Relaxed structures: Zn2AlBiO6

Biaxial strain was applied to Zn2AlBiO6 in the (11-20) plane. Positive strain is tensile. The atoms and the rest of the lattice relaxed, so that the only stress is the imposed one.

Zn2AlBiO6 (R3), -1% biaxial strain in the (11-20) plane, relaxed in r2SCAN (doubtful: the result may have an error that comes from the set-up or the analysis):
10
Lattice="3.9834 -2.7255 2.6004 0.4693 -5.4533 -0.0162 3.9911 -2.7407 -2.6275" pbc="T T T"
O 4.847 -6.271 -1.951
O 2.397 -5.149 -0.793
O 4.412 -3.586 -0.733
Zn 6.691 -8.647 -0.016
Zn 4.408 -5.712 -0.035
Al 2.6 -3.348 -0.014
Bi 0.047 -0.072 0.001
O 3.562 -7.269 0.927
O 6.133 -5.268 0.934
O 3.349 -4.399 1.483

Zn2AlBiO6 (R3), -1% biaxial strain in the (11-20) plane, relaxed in PBEsol (doubtful: the result may have an error that comes from the set-up or the analysis):
10
Lattice="3.9787 -2.7154 2.6029 0.4599 -5.4485 -0.0188 3.9875 -2.7329 -2.6343" pbc="T T T"
O 4.831 -6.252 -1.956
O 2.4 -5.14 -0.799
O 4.409 -3.584 -0.729
Zn 6.676 -8.627 -0.02
Zn 4.405 -5.707 -0.039
Al 2.593 -3.339 -0.016
Bi 0.049 -0.076 0.001
O 3.546 -7.249 0.923
O 6.118 -5.245 0.93
O 3.341 -4.398 1.477

Zn2AlBiO6 (R3), -2% biaxial strain in the (11-20) plane, relaxed in r2SCAN (doubtful: the result may have an error that comes from the set-up or the analysis):
10
Lattice="3.9408 -2.6935 2.6135 0.4646 -5.3983 -0.0254 3.9531 -2.7176 -2.6562" pbc="T T T"
O 4.793 -6.204 -1.987
O 2.38 -5.1 -0.805
O 4.372 -3.548 -0.748
Zn 4.364 -5.664 -0.059
Zn 6.625 -8.556 -0.021
Al 2.578 -3.307 -0.023
Bi 0.045 -0.083 0.003
O 3.528 -7.193 0.919
O 6.064 -5.209 0.927
O 3.311 -4.357 1.483

Zn2AlBiO6 (R3), -2% biaxial strain in the (11-20) plane, relaxed in PBEsol (doubtful: the result may have an error that comes from the set-up or the analysis):
10
Lattice="3.9358 -2.6829 2.6156 0.4553 -5.3935 -0.0293 3.95 -2.7105 -2.6647" pbc="T T T"
O 4.777 -6.186 -1.995
O 2.382 -5.09 -0.812
O 4.369 -3.546 -0.746
Zn 4.362 -5.66 -0.066
Zn 6.609 -8.535 -0.027
Al 2.571 -3.298 -0.025
Bi 0.047 -0.087 0.002
O 3.512 -7.173 0.914
O 6.049 -5.186 0.922
O 3.302 -4.356 1.476

Zn2AlBiO6 (R3), -3% biaxial strain in the (11-20) plane, relaxed in r2SCAN (doubtful: the result may have an error that comes from the set-up or the analysis):
10
Lattice="3.8991 -2.6632 2.63 0.4598 -5.3432 -0.0308 3.9143 -2.6927 -2.6818" pbc="T T T"
O 4.738 -6.134 -2.017
O 2.362 -5.051 -0.813
O 4.331 -3.507 -0.761
Zn 4.321 -5.616 -0.077
Zn 6.558 -8.465 -0.019
Al 2.556 -3.266 -0.027
Bi 0.044 -0.093 0.005
O 3.493 -7.117 0.921
O 5.995 -5.152 0.928
O 3.273 -4.317 1.486

Zn2AlBiO6 (R3), -3% biaxial strain in the (11-20) plane, relaxed in PBEsol (doubtful: the result may have an error that comes from the set-up or the analysis):
10
Lattice="3.8941 -2.6524 2.6323 0.4507 -5.3385 -0.0352 3.9113 -2.686 -2.6912" pbc="T T T"
O 4.723 -6.117 -2.025
O 2.364 -5.042 -0.822
O 4.329 -3.506 -0.76
Zn 4.32 -5.612 -0.085
Zn 6.541 -8.442 -0.026
Al 2.549 -3.257 -0.031
Bi 0.045 -0.097 0.004
O 3.478 -7.097 0.915
O 5.98 -5.13 0.923
O 3.264 -4.316 1.478

Zn2AlBiO6 (R3), -3% biaxial strain in the (11-20) plane, other dimensions held, relaxed in r2SCAN (doubtful: the result may have an error that comes from the set-up or the analysis):
10
Lattice="3.9067 -2.678 2.5934 0.4599 -5.3433 0 3.9067 -2.678 -2.5934" pbc="T T T"
O 4.734 -6.121 -1.913
O 2.36 -5.042 -0.78
O 4.327 -3.502 -0.703
Zn 6.575 -8.491 0.015
Zn 4.322 -5.607 -0.016
Al 2.545 -3.268 -0.001
Bi 0.057 -0.094 0.005
O 3.479 -7.112 0.962
O 6 -5.154 0.959
O 3.274 -4.327 1.473

Zn2AlBiO6 (R3), -3% biaxial strain in the (11-20) plane, other dimensions held, relaxed in PBEsol (doubtful: the result may have an error that comes from the set-up or the analysis):
10
Lattice="3.9027 -2.6692 2.5973 0.4507 -5.3385 0 3.9027 -2.6692 -2.5973" pbc="T T T"
O 4.718 -6.102 -1.914
O 2.362 -5.033 -0.784
O 4.323 -3.499 -0.696
Zn 6.559 -8.47 0.015
Zn 4.32 -5.604 -0.016
Al 2.537 -3.258 -0.001
Bi 0.06 -0.099 0.004
O 3.463 -7.092 0.964
O 5.986 -5.133 0.959
O 3.266 -4.326 1.467
